Relaxed structures: I4/m XeIF7(001) on I-42d CaGeN2(110)

1 cell of XeIF7(001) on 2 of CaGeN2(110), with [010] along [001]; the film is strained by +3.7% and −4.7% in the plane and +0.5% along its normal. The learned potential PET-MAD placed the film on the substrate, for up to three pairs of terminations. DFT then relaxed up to 6 Å on each side of the interface, with the rest of the substrate held and the rest of the film rigid, and the same atoms of each slab alone.

The interface (20 Ca, 56 F, 20 Ge, 8 I, 40 N and 8 Xe atoms), relaxed in r2SCAN+rVV10:
152
Lattice="4.7829 5.2024 0 -5.6585 5.2024 0 0 0 57.6" pbc="T T F"
N -1.211 5.138 7.193
N 4.01 5.138 7.193
Ca -0.342 2.442 7.319
Ca -0.779 7.644 7.319
Ge -2.823 5.354 7.828
Ge 2.398 5.353 7.828
N -3.797 6.898 7.923
N 1.424 6.898 7.923
N -3.385 4.334 9.224
N 1.835 4.334 9.224
Ca -5.529 5.261 9.42
Ca -0.309 5.261 9.42
Ge 2.38 2.594 9.481
Ge 1.943 7.796 9.481
N -1.043 2.167 9.717
N -1.481 7.369 9.717
N 1.563 2.141 11.082
N 1.125 7.343 11.082
Ge -0.22 2.609 11.352
Ca -2.995 5.225 11.405
Ca 2.226 5.225 11.405
Ge -0.658 7.811 11.352
N -0.801 4.347 11.664
N -1.239 9.55 11.664
N -0.593 1.745 12.975
N -1.031 6.947 12.975
Ge 0 0 13.279
Ca -2.829 2.601 13.279
Ca 2.391 2.601 13.279
Ge -0.438 5.202 13.279
N -3.87 4.758 13.583
N 1.351 4.758 13.583
N -1.26 4.758 14.896
N 3.961 4.758 14.896
Ca -0.219 2.601 15.201
Ge -3.048 5.202 15.201
Ge 2.173 5.202 15.201
Ca -0.657 7.803 15.201
N -3.641 6.947 15.505
N 1.58 6.947 15.505
N -3.422 4.346 16.818
N 1.799 4.346 16.818
Ca 0 0 17.122
Ge -2.829 2.601 17.122
Ge 2.391 2.601 17.122
Ca -0.438 5.202 17.122
N -1.041 2.157 17.427
N -1.479 7.359 17.427
N 1.57 2.157 18.74
N 1.132 7.359 18.74
Ge -0.219 2.601 19.044
Ca -3.048 5.202 19.044
Ca 2.173 5.202 19.044
Ge -0.657 7.803 19.044
N -0.812 4.346 19.348
N -1.249 9.549 19.348
N -0.577 1.774 20.668
N -1.026 6.931 20.66
Ca 2.471 2.69 20.862
Ge -0.022 0.039 20.966
Ca -2.791 2.592 20.967
Ge -0.458 5.181 20.989
N -3.913 4.728 21.217
N 1.343 4.79 21.236
N -1.309 4.615 22.582
N 3.932 4.876 22.612
Ge -3.056 5.216 22.791
Ge 2.13 5.147 22.894
Ca -0.648 7.997 22.872
Ca -0.05 2.576 23.005
N -3.377 7.001 22.963
N 1.428 6.851 23.168
N -3.78 4.3 24.257
N 1.569 4.178 24.368
Ge -2.795 2.854 24.468
Ge -3.171 7.813 24.607
N -1.384 1.954 24.937
Ca -0.311 5.468 25.08
N -1.459 7.654 25.058
Ca 4.544 4.981 25.291
F 1.245 1.645 25.53
F -1.632 4.511 26.394
F -5.244 5.147 27.402
I -3.255 5.57 27.848
F -3.333 7.507 27.864
F -3.251 3.752 28.376
F -1.648 5.754 28.783
F -4.05 5.831 29.471
Xe -1.515 8.812 30.568
F 0.913 2.705 30.989
Xe -0.958 3.437 31.073
F -2.827 4.173 31.111
F 1.42 6.111 32.177
I -3.792 6.098 33.139
F 0.207 1.765 33.445
F -2.934 7.757 33.443
F -4.676 4.456 33.46
F -2.14 5.235 33.499
F -2.495 2.568 33.713
F 0.532 4.452 33.701
F 3.047 5.221 33.715
F -0.229 7.01 33.683
I 1.405 6.113 34.032
F -3.81 6.117 34.987
F -1.712 1.593 36.232
Xe -1.004 3.49 36.235
F -0.275 5.38 36.23
F 0.49 7.974 36.231
Xe -1.405 8.693 36.231
F 2.337 4.193 36.256
F -3.798 6.088 37.489
I 1.399 6.123 38.444
F -0.295 6.933 38.742
F -2.622 2.643 38.757
F 0.624 4.404 38.757
F 3.069 5.294 38.787
F 0.153 1.718 39.013
F -4.583 4.393 39.011
F -2.118 5.323 38.999
F -3.05 7.834 39.005
I -3.816 6.113 39.327
F 1.411 6.117 40.281
F 0.163 0.177 41.524
F 0.928 2.772 41.525
Xe -0.968 3.49 41.525
F -2.884 4.193 41.55
F -2.15 6.795 41.526
Xe -1.442 8.692 41.529
F 1.423 6.088 42.783
I -3.822 6.123 43.738
F 0.179 1.816 44.07
F -4.706 4.459 44.068
F -2.168 5.228 44.072
F -2.938 7.791 44.072
F -2.491 2.574 44.318
F 0.512 4.449 44.333
F -0.242 7.019 44.306
F 3.059 5.205 44.359
I 1.404 6.114 44.645
F -3.826 6.128 45.616
F -1.687 1.613 46.87
Xe -0.994 3.515 46.863
F 2.306 4.136 46.901
F -0.292 5.414 46.871
F 0.5 8.087 46.874
Xe -1.425 8.715 46.879
I 1.411 6.109 49.187
F -2.626 2.651 49.477
F 0.653 4.373 49.475
F 3.151 5.355 49.474
F -0.335 6.852 49.461
F 1.408 6.115 51.041

The strained slab of I4/m XeIF7(001) alone (56 F, 8 I and 8 Xe atoms), relaxed in r2SCAN+rVV10:
72
Lattice="4.7829 5.2024 0 -5.6585 5.2024 0 0 0 38.4" pbc="T T F"
F -3.851 6.183 7.083
F 0.079 1.725 8.636
F -4.591 4.448 8.642
F -2.116 5.436 8.636
F -3.09 7.912 8.642
I -3.847 6.183 8.913
F 0.14 0.259 11.222
F 0.9 2.898 11.219
Xe -1.008 3.579 11.21
F -2.923 4.245 11.214
F -2.151 6.888 11.225
Xe -1.446 8.776 11.224
F 1.388 6.177 12.482
I -3.842 6.181 13.452
F 0.17 1.878 13.779
F -4.728 4.529 13.78
F -2.191 5.285 13.777
F -2.96 7.838 13.776
F -2.53 2.63 14.008
F 0.499 4.532 14.008
F 3.022 5.281 14.018
F -0.272 7.069 13.999
I 1.377 6.181 14.345
F -3.837 6.185 15.299
F -1.74 1.66 16.544
Xe -1.032 3.557 16.547
F -0.302 5.447 16.543
F 0.462 8.042 16.543
Xe -1.433 8.76 16.543
F 2.309 4.26 16.568
F -3.826 6.155 17.802
I 1.371 6.191 18.756
F -2.649 2.711 19.07
F 0.597 4.471 19.069
F 3.041 5.361 19.099
F -0.322 7.001 19.055
F 0.126 1.786 19.326
F -4.611 4.46 19.324
F -2.146 5.39 19.311
F -3.078 7.902 19.317
I -3.844 6.181 19.639
F 1.383 6.185 20.593
F 0.136 0.244 21.837
F 0.9 2.84 21.838
Xe -0.995 3.558 21.837
F -2.178 6.862 21.838
Xe -1.47 8.759 21.841
F -2.911 4.26 21.863
F 1.395 6.155 23.096
I -3.849 6.191 24.05
F 0.152 1.884 24.383
F -4.734 4.526 24.38
F -2.195 5.296 24.384
F -2.966 7.859 24.384
F -2.518 2.641 24.63
F 0.485 4.517 24.645
F -0.269 7.086 24.619
F 3.031 5.272 24.671
I 1.377 6.181 24.957
F -3.854 6.196 25.928
F -1.715 1.681 27.183
Xe -1.021 3.583 27.176
F 2.279 4.203 27.213
F -0.32 5.481 27.183
F 0.472 8.155 27.186
Xe -1.452 8.783 27.192
I 1.384 6.177 29.5
F -2.654 2.718 29.789
F 0.626 4.441 29.787
F 3.123 5.423 29.787
F -0.362 6.92 29.773
F 1.38 6.182 31.354
